Relaxed crystal structures

Ba2B3S6F (P-6), relaxed in HSE06:
{"group": "P-6", "cell": {"a": 8.984, "c": 4.776}, "sites": [["Ba", "1c", "1/3", "2/3", 0], ["Ba", "1f", "2/3", "1/3", 0.5], ["F", "1d", "1/3", "2/3", 0.5], ["B", "3j", 0.214, 0.1712, 0], ["S", "3j", 0.4285, 0.3489, 0], ["S", "3j", 0.0451, 0.2266, 0]]}

Ba2B3S6F (P-6c2), relaxed in HSE06:
{"group": "P-6c2", "cell": {"a": 8.997, "c": 9.544}, "sites": [["Ba", "2d", "1/3", "2/3", 0.25], ["Ba", "2e", "2/3", "1/3", 0], ["F", "2c", "1/3", "2/3", 0], ["B", "6k", 0.2135, 0.171, 0.25], ["S", "6k", 0.4276, 0.3489, 0.25], ["S", "6k", 0.0447, 0.2262, 0.25]]}

Ba2B3S6Br (P-6), relaxed in HSE06:
{"group": "P-6", "cell": {"a": 9.762, "c": 8.446}, "sites": [["Ba", "3j", 0.5432, 0.56, 0], ["Ba", "1f", "2/3", "1/3", 0.5], ["Br", "2h", "1/3", "2/3", 0.215], ["B", "6l", 0.2053, 0.1266, 0.2445], ["S", "6l", 0.4143, 0.2504, 0.2249], ["S", "6l", 0.0842, 0.2197, 0.2532]]}

Ba2B3S6Cl (P-6), relaxed in HSE06:
{"group": "P-6", "cell": {"a": 9.71, "c": 8.453}, "sites": [["Ba", "3j", 0.5377, 0.5614, 0], ["Ba", "1f", "2/3", "1/3", 0.5], ["Cl", "2h", "1/3", "2/3", 0.1971], ["B", "6l", 0.2065, 0.1266, 0.2444], ["S", "6l", 0.4161, 0.2506, 0.2231], ["S", "6l", 0.0854, 0.221, 0.2536]]}

Ba7(CN2)3F8 (C2/m), relaxed in r2SCAN:
{"group": "C2/m", "cell": {"a": 5.889, "b": 5.831, "c": 24.766, "beta": 94.44}, "sites": [["Ba", "2a", 0, 0, 0], ["Ba", "4i", 0.1827, 0, 0.709], ["Ba", "4i", 0.364, 0, 0.4199], ["Ba", "4i", 0.4547, 0, 0.8693], ["C", "2c", 0, 0, 0.5], ["C", "4i", 0.1813, 0, 0.2109], ["N", "4i", 0.0187, 0, 0.1763], ["N", "4i", 0.1622, 0, 0.5348], ["N", "4i", 0.344, 0, 0.2455], ["F", "8j", 0.0907, 0.248, 0.3554], ["F", "8j", 0.2277, 0.2511, 0.9343]]}

Ba2B3S6Br (R32), relaxed in HSE06:
{"group": "R32", "cell": {"a": 9.88, "c": 24.626}, "sites": [["Ba", "9d", 0.4368, 0, 0], ["Ba", "3b", 0, 0, 0.5], ["Br", "6c", 0, 0, 0.2762], ["B", "18f", 0.2021, 0.1283, 0.916], ["S", "18f", 0.4082, 0.2536, 0.9236], ["S", "18f", 0.079, 0.2164, 0.9129]]}

Ba2B3S6Cl (R32), relaxed in HSE06:
{"group": "R32", "cell": {"a": 9.815, "c": 24.974}, "sites": [["Ba", "9d", 0.4382, 0, 0], ["Ba", "3b", 0, 0, 0.5], ["Cl", "6c", 0, 0, 0.288], ["B", "18f", 0.2033, 0.1292, 0.9155], ["S", "18f", 0.4101, 0.2553, 0.9233], ["S", "18f", 0.0794, 0.218, 0.9125]]}

Ba2B3S6I (R32), relaxed in HSE06:
{"group": "R32", "cell": {"a": 9.965, "c": 24.252}, "sites": [["Ba", "9d", 0.4363, 0, 0], ["Ba", "3b", 0, 0, 0.5], ["I", "6c", 0, 0, 0.2591], ["B", "18f", 0.2007, 0.1271, 0.9173], ["S", "18f", 0.4059, 0.2511, 0.9245], ["S", "18f", 0.0786, 0.2145, 0.9143]]}

Ba2B3S6Br (P-1), relaxed in HSE06:
{"group": "P-1", "cell": {"a": 9.713, "b": 9.945, "c": 8.857, "alpha": 98.24, "beta": 59.89, "gamma": 119.77}, "sites": [["Ba", "2i", 0.2465, 0.7834, -0.0493], ["Ba", "2i", 0.9302, 0.7205, 0.5347], ["Br", "2i", 0.9787, 0.447, 0.2563], ["B", "2i", 0.84, 0.8689, 0.2504], ["B", "2i", 0.5009, 0.8105, 0.2525], ["B", "2i", 0.5674, 0.5377, 0.2394], ["S", "2i", 0.0507, -0.0115, 0.2485], ["S", "2i", 0.3783, 0.8921, 0.2418], ["S", "2i", 0.4733, 0.3336, 0.2689], ["S", "2i", 0.689, 0.9446, 0.2926], ["S", "2i", 0.4343, 0.6076, 0.2209], ["S", "2i", 0.7921, 0.6693, 0.2193]]}

Ba2B3S6Br (R-3c), relaxed in HSE06:
{"group": "R-3c", "cell": {"a": 9.889, "c": 49.046}, "sites": [["Ba", "18e", 0.4359, 0, 0.25], ["Ba", "6b", 0, 0, 0], ["Br", "12c", 0, 0, 0.1119], ["B", "36f", 0.2018, 0.1288, 0.2922], ["S", "36f", 0.4075, 0.2545, 0.2882], ["S", "36f", 0.0782, 0.2162, 0.2938]]}
